Relaxed structures from a DFT study of Pt on Pd's site in free-standing monolayer PdS2 (pentagonal)

They can include metastable forms and reference structures, such as a clean host or a free molecule. Learned potentials proposed many of the starting structures, and made any amorphous part.

A slab (Pd23PtS48, charge +2), relaxed in r2SCAN+rVV10:
72
Lattice="16.2222 11.0517 0 -16.2222 11.0517 0 0 0 17" pbc="T T F"
S -1.144 1.232 7.814
S -2.735 3.995 7.832
S 2.689 3.995 7.847
S -1.131 6.756 7.838
S -2.729 9.52 7.847
S 13.493 9.517 7.844
S -6.545 6.756 7.867
S 4.278 6.756 7.856
S 9.681 6.757 7.861
S -13.54 9.529 7.894
S -8.141 9.514 7.873
S 2.681 9.521 7.863
S 8.084 9.518 7.863
S -11.95 12.27 7.895
S -6.543 12.282 7.861
S -1.131 12.283 7.854
S 4.276 12.284 7.874
S 9.679 12.283 7.866
S -8.138 15.042 7.859
S -2.728 15.045 7.855
S 8.082 15.044 7.872
S 2.682 15.05 7.886
S -1.13 17.806 7.859
S 4.276 17.812 7.888
Pd -0.582 3.378 8.464
Pd 4.831 3.382 8.507
Pd -8.691 6.144 8.519
Pd -3.281 6.145 8.486
Pd 2.125 6.141 8.492
Pd 7.532 6.144 8.501
Pd -11.391 8.911 8.541
Pd -5.986 8.907 8.501
Pd -0.58 8.906 8.488
Pd 4.829 8.907 8.506
Pd 10.237 8.908 8.5
Pt -14.097 11.671 8.502
Pd -8.688 11.669 8.513
Pd -3.281 11.671 8.494
Pd 2.125 11.671 8.507
Pd 7.532 11.67 8.51
Pd 12.939 11.671 8.484
Pd -5.986 14.433 8.498
Pd -0.579 14.434 8.504
Pd 4.829 14.435 8.523
Pd 10.236 14.434 8.5
Pd -3.282 17.197 8.498
Pd 2.124 17.2 8.522
Pd -0.58 19.96 8.494
S -0.022 0.02 9.107
S -3.831 2.774 9.127
S 1.567 2.759 9.112
S -5.427 5.533 9.136
S -0.028 5.529 9.122
S 5.382 5.534 9.145
S -3.832 8.297 9.133
S 1.567 8.291 9.129
S 6.979 8.295 9.148
S -5.43 11.059 9.135
S -0.028 11.058 9.138
S 10.794 11.059 9.136
S -3.835 13.824 9.139
S -5.431 16.585 9.137
S -3.833 19.351 9.137
S -9.236 8.296 9.171
S -10.826 11.058 9.186
S 5.382 11.058 9.154
S -9.241 13.824 9.151
S 1.568 13.82 9.151
S 6.981 13.821 9.16
S -0.031 16.586 9.154
S 5.383 16.586 9.172
S 1.56 19.347 9.161

A slab (Pd23PtS48, charge +1, net moment 1 μB), relaxed in r2SCAN+rVV10:
72
Lattice="16.2222 11.0517 0 -16.2222 11.0517 0 0 0 17" pbc="T T F"
S 2.806 4.118 7.501
S 4.319 6.835 7.693
S -13.639 9.56 7.708
S -11.859 12.263 7.698
S -0.157 1.046 7.801
S -1.135 6.721 7.766
S -2.721 9.502 7.798
S 2.685 9.575 7.791
S -6.518 12.244 7.829
S -8.105 15.041 7.816
S -6.519 6.701 7.912
S -8.122 9.503 7.855
S 8.1 9.535 7.899
S -1.129 12.305 7.884
S 4.269 12.335 7.884
S -2.734 15.042 7.942
S 4.232 17.825 7.867
S -2.661 3.82 8.006
S 9.707 6.746 7.951
Pt -14.082 11.831 8.048
S 9.708 12.279 8.003
S 8.143 15.037 7.984
S 2.653 15.106 7.977
S -1.178 17.819 8.033
S 13.283 9.419 8.228
Pd 4.887 3.412 8.279
Pd 2.176 6.197 8.295
Pd -0.382 3.347 8.401
Pd -11.436 8.939 8.433
Pd -0.569 8.891 8.424
Pd 4.83 8.95 8.446
Pd -3.241 6.073 8.494
Pd 7.536 6.146 8.463
Pd -5.972 8.866 8.499
Pd -3.275 11.645 8.502
Pd -8.674 11.66 8.473
Pd 2.122 11.701 8.51
Pd -5.985 14.393 8.513
Pd -8.689 6.146 8.551
Pd 7.524 11.684 8.556
Pd -0.583 14.448 8.599
Pd 4.818 14.479 8.565
Pd 2.09 17.271 8.599
Pd 10.176 8.879 8.709
Pd 10.281 14.412 8.683
Pd -3.325 17.148 8.697
Pd -0.761 19.978 8.737
S 1.816 2.891 8.848
S 0.045 5.531 9.016
S 5.368 5.554 8.985
S -3.802 8.247 9.085
S -9.293 8.311 9.111
S 1.592 8.304 9.051
S 6.952 8.295 9.126
S -5.422 11.022 9.137
S -0.022 11.036 9.126
S -10.842 11.076 9.09
Pd 12.929 11.503 9.084
S -9.248 13.825 9.073
S 1.512 19.509 9.136
S -5.384 5.528 9.24
S 5.363 11.086 9.167
S -3.845 13.778 9.194
S 1.564 13.834 9.24
S 6.963 13.829 9.218
S 5.364 16.637 9.185
S -5.482 16.512 9.252
S -0.027 16.608 9.29
S -3.756 2.75 9.426
S 10.686 11.051 9.376
S 15.235 11.187 9.44
S -3.977 19.217 9.499

A slab (Pd23PtS48, charge +1, net moment 1 μB), relaxed in r2SCAN+rVV10:
72
Lattice="16.2222 11.0517 0 -16.2222 11.0517 0 0 0 17" pbc="T T F"
S -1.142 1.231 7.816
S -2.733 3.995 7.827
S -1.132 6.757 7.833
S -2.729 9.521 7.843
S 2.69 3.993 7.851
S -6.543 6.756 7.854
S 4.277 6.756 7.856
S 9.683 6.756 7.865
S -13.541 9.529 7.891
S -8.138 9.517 7.862
S 2.681 9.519 7.858
S 8.087 9.517 7.859
S 13.494 9.517 7.852
S -11.949 12.271 7.891
S -6.54 12.283 7.859
S -1.132 12.283 7.853
S 4.275 12.282 7.861
S 9.681 12.281 7.859
S -8.136 15.043 7.861
S -2.728 15.046 7.859
S 2.68 15.05 7.873
S 8.085 15.043 7.855
S -1.132 17.806 7.865
S 4.272 17.812 7.875
Pd -0.581 3.378 8.465
Pd 4.832 3.382 8.514
Pd -8.69 6.144 8.504
Pd -3.281 6.146 8.482
Pd 2.124 6.141 8.493
Pd 7.533 6.145 8.505
Pd -11.391 8.909 8.532
Pd -5.985 8.907 8.496
Pd -0.58 8.907 8.488
Pd 4.829 8.908 8.503
Pd 10.237 8.908 8.506
Pt -14.096 11.671 8.504
Pd -8.686 11.669 8.51
Pd -3.281 11.671 8.497
Pd 2.125 11.67 8.502
Pd 7.532 11.67 8.503
Pd 12.94 11.671 8.487
Pd -5.985 14.433 8.504
Pd -0.579 14.433 8.507
Pd 4.829 14.435 8.51
Pd 10.237 14.434 8.493
Pd -3.282 17.197 8.508
Pd 2.123 17.2 8.52
Pd -0.581 19.958 8.504
S -0.019 0.02 9.115
S -3.831 2.775 9.128
S 1.567 2.759 9.124
S -5.428 5.533 9.132
S -0.029 5.528 9.123
S 5.383 5.535 9.149
S -3.833 8.297 9.134
S 1.567 8.292 9.133
S -5.429 11.057 9.14
S -0.026 11.059 9.142
S 5.383 11.06 9.15
S 10.795 11.061 9.143
S -3.836 13.823 9.148
S 6.98 13.822 9.149
S -5.431 16.584 9.149
S -9.237 8.294 9.16
S 6.979 8.297 9.151
S -10.823 11.056 9.184
S -9.239 13.822 9.157
S 1.569 13.821 9.15
S -0.028 16.585 9.161
S 5.384 16.586 9.158
S 1.561 19.347 9.169
S -3.835 19.351 9.15

A slab (Pd23PtS48), relaxed in r2SCAN+rVV10:
72
Lattice="16.2222 11.0517 0 -16.2222 11.0517 0 0 0 17" pbc="T T F"
S -1.144 1.233 7.824
S -2.731 3.994 7.845
S 13.494 9.518 7.846
S 2.687 3.994 7.854
S -6.54 6.755 7.855
S -1.132 6.755 7.855
S 4.275 6.756 7.862
S 9.682 6.756 7.856
S -13.542 9.531 7.867
S -8.134 9.517 7.856
S -2.726 9.517 7.856
S 2.68 9.517 7.861
S 8.088 9.519 7.859
S -11.955 12.277 7.886
S -6.539 12.281 7.853
S -1.132 12.28 7.856
S 4.274 12.282 7.859
S 9.681 12.281 7.857
S -8.135 15.045 7.857
S -2.727 15.043 7.853
S 2.68 15.047 7.858
S 8.088 15.044 7.856
S -1.133 17.805 7.852
S 4.273 17.813 7.859
Pd -0.58 3.378 8.483
Pd 4.83 3.383 8.516
Pd -8.689 6.145 8.503
Pd -3.281 6.145 8.502
Pd 2.125 6.142 8.507
Pd 7.534 6.145 8.506
Pd -11.392 8.911 8.516
Pd -5.985 8.907 8.503
Pd -0.578 8.906 8.505
Pd 4.829 8.908 8.509
Pd 10.237 8.908 8.503
Pt -14.097 11.671 8.506
Pd -8.686 11.669 8.506
Pd -3.281 11.67 8.503
Pd 2.125 11.671 8.507
Pd 7.533 11.672 8.506
Pd 12.939 11.671 8.493
Pd -5.985 14.434 8.502
Pd -0.578 14.433 8.503
Pd 4.829 14.436 8.505
Pd 10.237 14.434 8.503
Pd -3.282 17.196 8.5
Pd 2.125 17.2 8.506
Pd -0.579 19.958 8.491
S -0.019 0.014 9.121
S -3.834 2.772 9.144
S 1.568 2.759 9.142
S -0.024 5.527 9.146
S -5.43 11.06 9.149
S -3.837 13.823 9.15
S -3.834 19.349 9.146
S -5.43 5.534 9.151
S 5.386 5.535 9.156
S -9.24 8.296 9.154
S -3.836 8.297 9.152
S 1.57 8.294 9.155
S 6.979 8.298 9.155
S -10.825 11.056 9.176
S -0.024 11.059 9.153
S 5.384 11.062 9.154
S 10.793 11.06 9.15
S -9.241 13.822 9.155
S 1.57 13.824 9.152
S 6.978 13.824 9.152
S -5.43 16.586 9.15
S -0.025 16.585 9.15
S 5.384 16.588 9.151
S 1.564 19.349 9.157

A slab (Pd23PtS48), relaxed in r2SCAN+rVV10:
72
Lattice="16.2222 11.0517 0 -16.2222 11.0517 0 0 0 17" pbc="T T F"
S 2.816 4.127 7.502
S 4.33 6.835 7.709
S -13.645 9.556 7.7
S -11.858 12.265 7.678
S -0.164 1.041 7.782
S -1.125 6.714 7.761
S -8.122 9.493 7.827
S -2.718 9.491 7.784
S 2.688 9.572 7.811
S -6.521 12.243 7.803
S -8.11 15.04 7.815
S -6.519 6.69 7.903
S 8.093 9.53 7.92
S -1.128 12.299 7.869
S 4.268 12.33 7.906
S -2.736 15.037 7.925
S 4.21 17.837 7.869
S -2.659 3.802 7.975
S 9.698 6.741 7.952
Pt -14.074 11.846 8.038
S 9.704 12.262 8.02
S 8.144 15.026 7.977
S 2.652 15.108 7.972
S -1.192 17.814 8.018
S 13.275 9.411 8.232
Pd 4.893 3.411 8.277
Pd 2.184 6.199 8.303
Pd -0.367 3.346 8.395
Pd -11.442 8.947 8.426
Pd -0.569 8.886 8.421
Pd -8.673 11.653 8.449
Pd -8.69 6.14 8.536
Pd -3.228 6.058 8.484
Pd 7.533 6.142 8.481
Pd -5.972 8.858 8.478
Pd 4.829 8.948 8.474
Pd -3.274 11.637 8.478
Pd 2.119 11.699 8.52
Pd -5.988 14.386 8.5
Pd 7.52 11.681 8.581
Pd -0.587 14.443 8.585
Pd 4.815 14.477 8.565
Pd 2.073 17.276 8.593
Pd 10.167 8.868 8.724
Pd 10.284 14.393 8.675
Pd -3.337 17.136 8.683
Pd -0.781 19.966 8.726
S 1.818 2.889 8.838
S 0.054 5.524 9.013
S 5.368 5.546 9.009
S -3.805 8.236 9.068
S -9.294 8.309 9.096
S 1.586 8.3 9.063
S -5.422 11.014 9.104
S -0.027 11.033 9.124
S -10.839 11.077 9.068
Pd 12.922 11.476 9.094
S -9.248 13.814 9.075
S -5.369 5.509 9.216
S 6.949 8.289 9.157
S 5.361 11.083 9.195
S -3.848 13.767 9.171
S 1.557 13.836 9.233
S 6.96 13.833 9.225
S 5.362 16.639 9.167
S 1.504 19.516 9.158
S -5.491 16.502 9.253
S -0.042 16.606 9.277
S -3.751 2.746 9.429
S 10.684 11.038 9.397
S 15.243 11.182 9.445
S -3.985 19.198 9.498

A slab (Pd23PtS48), relaxed in HSE06:
72
Lattice="16.2796 11.0471 0 -16.2796 11.0471 0 0 0 17" pbc="T T F"
S -1.15 1.23 7.847
S -2.731 3.991 7.861
S 2.701 3.99 7.867
S -6.572 6.752 7.871
S -1.143 6.751 7.869
S 4.282 6.753 7.874
S 9.708 6.752 7.874
S -13.584 9.523 7.882
S -8.158 9.514 7.875
S -2.73 9.513 7.871
S 2.696 9.513 7.875
S 8.123 9.514 7.874
S 13.549 9.513 7.867
S -12.002 12.271 7.893
S -6.571 12.275 7.872
S -1.144 12.275 7.873
S 4.282 12.276 7.874
S 9.708 12.275 7.872
S -8.158 15.036 7.875
S -2.73 15.036 7.873
S 2.696 15.039 7.875
S 8.123 15.037 7.873
S -1.145 17.797 7.872
S 4.281 17.803 7.877
Pd -0.579 3.377 8.485
Pd 4.846 3.381 8.51
Pd -8.721 6.143 8.503
Pd -3.293 6.142 8.497
Pd 2.132 6.14 8.503
Pd 7.559 6.142 8.504
Pd -11.434 8.907 8.515
Pd -6.007 8.904 8.502
Pd -0.58 8.903 8.502
Pd 4.846 8.905 8.505
Pd 10.272 8.904 8.503
Pt -14.145 11.666 8.499
Pd -8.72 11.666 8.507
Pd -3.294 11.666 8.502
Pd 2.133 11.666 8.504
Pd 7.559 11.666 8.504
Pd 12.986 11.667 8.493
Pd -6.008 14.427 8.503
Pd -0.58 14.427 8.504
Pd 4.846 14.429 8.504
Pd 10.273 14.428 8.5
Pd -3.295 17.189 8.502
Pd 2.133 17.192 8.505
Pd -0.581 19.95 8.494
S -0.01 0.014 9.106
S -3.855 2.772 9.124
S 1.57 2.76 9.122
S -5.442 5.533 9.129
S -0.017 5.527 9.126
S 5.41 5.534 9.133
S -9.283 8.295 9.137
S -3.857 8.294 9.13
S 1.568 8.293 9.133
S 6.995 8.295 9.134
S -5.443 11.056 9.132
S -0.017 11.056 9.133
S 5.41 11.058 9.135
S 10.838 11.057 9.131
S -9.283 13.818 9.138
S -3.858 13.818 9.133
S 1.569 13.819 9.134
S 6.995 13.819 9.134
S -5.444 16.58 9.134
S -0.017 16.58 9.134
S 5.409 16.581 9.135
S -3.857 19.343 9.13
S 1.564 19.342 9.138
S -10.862 11.055 9.153

A slab (Pd23PtS48, charge -1, net moment 1 μB), relaxed in r2SCAN+rVV10:
72
Lattice="16.2222 11.0517 0 -16.2222 11.0517 0 0 0 17" pbc="T T F"
S 2.808 4.127 7.458
S -1.116 6.711 7.708
S 4.342 6.844 7.704
S -2.712 9.497 7.742
S -13.663 9.554 7.704
S -11.859 12.263 7.665
S -0.17 1.019 7.829
S -8.132 9.498 7.828
S 2.692 9.582 7.796
S -6.526 12.245 7.788
S -1.119 12.304 7.847
S -8.112 15.053 7.828
S -6.523 6.68 7.913
S -2.732 15.041 7.922
S 4.206 17.836 7.9
S -2.648 3.792 7.993
S 9.701 6.747 8
S 8.098 9.538 8.009
Pt -14.076 11.843 8.038
S 4.274 12.334 7.953
S 8.136 15.023 8.042
S 2.646 15.11 7.991
S -1.193 17.816 8.045
S 9.707 12.246 8.132
Pd 4.887 3.413 8.255
Pd 2.191 6.198 8.267
S 13.275 9.404 8.275
Pd -0.359 3.339 8.397
Pd -0.567 8.885 8.38
Pd -11.45 8.951 8.435
Pd -3.266 11.636 8.445
Pd -8.682 11.661 8.44
Pd -3.213 6.053 8.455
Pd 7.526 6.146 8.509
Pd -5.974 8.863 8.457
Pd 4.826 8.95 8.493
Pd 2.118 11.7 8.526
Pd -5.988 14.388 8.5
Pd -8.7 6.147 8.563
Pd -0.587 14.442 8.587
Pd 4.809 14.482 8.611
Pd 2.069 17.277 8.615
Pd 7.509 11.685 8.668
Pd 10.29 14.395 8.722
Pd -3.333 17.128 8.711
S 1.836 2.893 8.824
Pd 10.178 8.866 8.803
Pd -0.777 19.962 8.763
S 0.06 5.529 8.963
S 5.353 5.546 9.01
S -3.799 8.24 9.013
S 1.588 8.295 9.035
S -9.302 8.32 9.095
S -5.421 11.018 9.075
S -0.031 11.027 9.099
S -10.85 11.087 9.068
S -9.261 13.818 9.061
S -5.36 5.524 9.22
S 6.933 8.283 9.203
Pd 12.932 11.468 9.171
S -3.842 13.76 9.151
S 5.35 16.651 9.209
S 1.51 19.517 9.186
S 5.341 11.082 9.254
S 1.554 13.832 9.251
S 6.946 13.842 9.287
S -5.493 16.494 9.279
S -0.041 16.599 9.295
S -3.741 2.742 9.443
S 10.679 11.036 9.512
S 15.268 11.165 9.511
S -3.962 19.184 9.542

A slab (Pd23PtS48, charge -1, net moment 1 μB), relaxed in r2SCAN+rVV10:
72
Lattice="16.2222 11.0517 0 -16.2222 11.0517 0 0 0 17" pbc="T T F"
S -1.136 1.224 7.793
S -2.73 3.99 7.841
S 2.691 3.988 7.841
S -1.123 6.748 7.814
S -1.122 12.274 7.829
S -1.122 17.796 7.836
S -6.541 6.755 7.877
S 4.28 6.76 7.863
S 9.684 6.756 7.875
S -13.536 9.524 7.879
S -8.146 9.525 7.907
S -2.724 9.516 7.853
S 2.685 9.516 7.854
S 8.079 9.527 7.901
S 13.498 9.513 7.853
S -11.948 12.276 7.901
S -6.54 12.281 7.874
S 4.277 12.288 7.877
S 9.681 12.282 7.878
S -2.722 15.04 7.863
S 2.684 15.045 7.873
S -8.144 15.051 7.897
S 8.076 15.052 7.907
S 4.276 17.816 7.892
Pd -0.58 3.371 8.464
Pd 4.829 3.387 8.529
Pd -3.275 6.14 8.486
Pd 2.127 6.141 8.486
Pd -8.701 6.155 8.543
Pd 7.522 6.154 8.53
Pd -5.99 8.907 8.525
Pd -0.577 8.898 8.485
Pd 4.827 8.913 8.523
Pd 10.233 8.908 8.525
Pt -14.096 11.669 8.5
Pd -8.697 11.68 8.542
Pd -3.275 11.666 8.494
Pd 2.126 11.67 8.502
Pd 7.521 11.681 8.538
Pd 12.945 11.666 8.484
Pd -5.99 14.434 8.524
Pd -0.576 14.425 8.501
Pd 4.827 14.44 8.538
Pd 10.232 14.434 8.525
Pd -3.276 17.191 8.499
Pd 2.125 17.199 8.516
Pd -0.576 19.951 8.487
Pd -11.393 8.916 8.554
S -0.02 0.013 9.094
S -3.83 2.769 9.132
S 1.577 2.757 9.136
S -0.024 5.525 9.107
S -3.83 8.293 9.138
S 1.58 8.288 9.149
S -0.025 11.053 9.125
S -3.833 13.818 9.145
S -0.026 16.58 9.139
S -3.831 19.346 9.142
S -5.424 5.542 9.159
S 5.375 5.54 9.169
S -9.243 8.305 9.207
S 6.973 8.304 9.19
S -10.835 11.062 9.207
S -5.426 11.067 9.159
S 5.373 11.064 9.178
S 10.797 11.068 9.161
S -9.247 13.832 9.194
S 1.58 13.817 9.168
S 6.974 13.83 9.2
S -5.427 16.593 9.162
S 5.375 16.591 9.19
S 1.573 19.345 9.176

A slab (Pd23PtS48, charge -2), relaxed in r2SCAN+rVV10:
72
Lattice="16.2222 11.0517 0 -16.2222 11.0517 0 0 0 17" pbc="T T F"
S 2.751 4.122 7.338
S 4.327 6.86 7.585
S -2.716 9.478 7.647
S -11.892 12.238 7.597
S -6.531 12.222 7.623
S -8.108 15.061 7.638
S -1.129 6.689 7.678
S 2.674 9.604 7.728
S -13.7 9.543 7.775
S -8.135 9.469 7.776
S -1.109 12.302 7.78
S -2.721 15.052 7.796
S 9.709 6.762 7.882
S -0.196 1.002 7.951
S -6.528 6.644 7.954
S 8.114 9.559 7.988
S 4.277 12.35 8.011
S 4.197 17.827 8.012
Pd 4.868 3.413 8.1
S -2.655 3.76 8.062
Pt -14.099 11.836 8.058
S 2.641 15.117 8.068
S -1.181 17.837 8.086
Pd 2.187 6.199 8.173
S 9.72 12.238 8.234
S 8.145 15.009 8.156
Pd -0.57 8.869 8.308
S 13.268 9.41 8.288
Pd -3.257 11.625 8.324
Pd -8.682 11.659 8.311
Pd -5.99 14.383 8.318
Pd -0.362 3.331 8.438
Pd 7.526 6.148 8.358
Pd -5.97 8.854 8.395
Pd 4.824 8.952 8.411
Pd -3.203 6.031 8.469
Pd -11.451 8.96 8.463
Pd 2.112 11.7 8.52
Pd -0.594 14.43 8.548
Pd -8.701 6.143 8.638
Pd -3.329 17.114 8.645
Pd 7.509 11.679 8.725
Pd 4.814 14.488 8.699
Pd 2.054 17.275 8.706
S 1.85 2.916 8.778
Pd 10.185 8.858 8.774
Pd 10.304 14.39 8.818
Pd -0.79 19.972 8.845
S 0.077 5.534 8.93
S 5.344 5.545 8.856
S -3.793 8.244 8.947
S -5.433 11.026 8.941
S -9.264 13.827 8.858
S 1.586 8.297 8.956
S -0.046 11.011 9.037
S -10.847 11.115 9.01
S -3.853 13.756 8.991
S -9.293 8.334 9.082
S 6.926 8.258 9.097
S -5.515 16.473 9.139
S -5.352 5.53 9.282
S 5.324 11.056 9.272
Pd 12.951 11.437 9.285
S 1.519 13.821 9.274
S -0.068 16.579 9.328
S 5.342 16.661 9.324
S 1.489 19.519 9.273
S 6.942 13.823 9.37
S -3.728 2.724 9.532
S -3.966 19.147 9.512
S 10.669 10.997 9.593
S 15.281 11.159 9.662

A slab (Pd23PtS48, charge -2), relaxed in r2SCAN+rVV10:
72
Lattice="16.2222 11.0517 0 -16.2222 11.0517 0 0 0 17" pbc="T T F"
S -1.148 1.217 7.738
S 2.7 3.971 7.737
S -1.143 6.739 7.747
S 4.289 6.752 7.749
S 2.692 9.505 7.735
S -1.138 12.269 7.746
S -13.524 9.51 7.814
S -11.938 12.264 7.831
S 4.291 12.286 7.787
S 2.698 15.036 7.784
S -1.132 17.795 7.775
S 4.293 17.809 7.839
S -2.76 3.994 7.867
S 9.697 6.769 7.884
S -2.756 9.517 7.866
S 8.093 9.534 7.911
S 13.474 9.518 7.872
S -6.531 12.284 7.906
S 9.692 12.298 7.933
S -8.135 15.049 7.899
S -2.749 15.047 7.857
S -6.534 6.762 7.957
S -8.136 9.521 7.967
S 8.087 15.057 7.976
Pd -0.596 3.36 8.409
Pd 2.13 6.131 8.36
Pd -0.595 8.884 8.414
Pd 4.828 8.908 8.433
Pt -14.093 11.66 8.41
Pd 2.129 11.662 8.378
Pd -0.594 14.411 8.427
Pd 2.13 17.19 8.424
Pd -0.593 19.937 8.443
Pd 4.829 3.384 8.461
Pd -3.282 6.143 8.515
Pd 7.516 6.165 8.496
Pd -11.389 8.911 8.525
Pd -3.282 11.67 8.496
Pd 7.512 11.691 8.542
Pd 12.938 11.669 8.506
Pd -5.987 14.441 8.548
Pd 4.829 14.436 8.492
Pd -3.283 17.194 8.498
Pd -8.71 6.166 8.59
Pd -5.984 8.916 8.599
Pd 10.236 8.916 8.56
Pd -8.704 11.692 8.552
Pd 10.237 14.443 8.606
S -0.016 0.011 9.019
S 1.584 2.755 9.032
S -0.013 5.522 9.013
S 1.587 8.281 9.019
S -0.018 11.048 9.016
S -0.021 16.572 9.049
S 5.361 5.539 9.069
S 5.355 11.051 9.092
S 1.582 13.806 9.053
S 1.576 19.336 9.094
S -3.819 2.773 9.187
S -5.414 5.551 9.238
S -3.818 8.302 9.189
S 6.972 8.304 9.175
S -10.848 11.061 9.157
S -5.419 11.082 9.205
S 10.801 11.073 9.21
S -9.245 13.844 9.199
S -3.828 13.828 9.161
S 6.969 13.824 9.241
S -5.428 16.602 9.178
S 5.355 16.582 9.153
S -3.829 19.348 9.174
S -9.243 8.31 9.265

A slab (Pd23PtS48), relaxed in rev-vdW-DF2:
72
Lattice="16.3053 11.1023 0 -16.3053 11.1023 0 0 0 17" pbc="T T F"
S -1.152 1.242 7.817
S -2.742 4.016 7.835
S 2.704 4.017 7.844
S -6.577 6.789 7.847
S -1.142 6.79 7.845
S 9.728 6.79 7.847
S -8.173 9.564 7.849
S -2.738 9.564 7.847
S 8.132 9.566 7.849
S 13.566 9.564 7.837
S -6.577 12.34 7.846
S -1.142 12.339 7.847
S 9.727 12.341 7.847
S -8.174 15.116 7.849
S -2.738 15.115 7.846
S 2.697 15.118 7.85
S 8.131 15.116 7.848
S -1.143 17.889 7.845
S 4.293 6.791 7.852
S -13.61 9.573 7.856
S 2.697 9.564 7.852
S -12.017 12.337 7.873
S 4.292 12.341 7.85
S 4.291 17.896 7.851
Pd -0.583 3.395 8.483
Pd 4.855 3.4 8.514
Pd -8.734 6.173 8.504
Pd -3.298 6.173 8.5
Pd 2.136 6.171 8.506
Pd 7.572 6.173 8.505
Pd -6.016 8.948 8.504
Pd -0.581 8.947 8.505
Pd 4.854 8.95 8.508
Pd 10.289 8.949 8.503
Pd -11.452 8.951 8.517
Pt -14.17 11.724 8.506
Pd -8.732 11.723 8.507
Pd -3.299 11.723 8.503
Pd 2.136 11.724 8.507
Pd 7.571 11.725 8.506
Pd 13.005 11.724 8.491
Pd -6.017 14.5 8.503
Pd -0.582 14.499 8.503
Pd 4.853 14.501 8.505
Pd 10.289 14.5 8.502
Pd -3.299 17.274 8.5
Pd 2.135 17.277 8.506
Pd -0.583 20.048 8.493
S 16.287 11.112 9.134
S -3.857 2.781 9.151
S 1.573 2.773 9.153
S -5.454 5.556 9.159
S -0.022 5.551 9.154
S 5.416 5.559 9.163
S -9.292 8.331 9.164
S -3.859 8.332 9.16
S 1.574 8.33 9.163
S 7.011 8.333 9.162
S -10.879 11.103 9.183
S -5.456 11.107 9.159
S -0.021 11.107 9.162
S 5.414 11.109 9.163
S 10.852 11.108 9.158
S -9.293 13.883 9.164
S -3.86 13.883 9.159
S 1.575 13.884 9.161
S 7.01 13.884 9.161
S -5.455 16.659 9.159
S -0.022 16.657 9.16
S 5.414 16.66 9.161
S -3.858 19.435 9.154
S 1.567 19.432 9.167
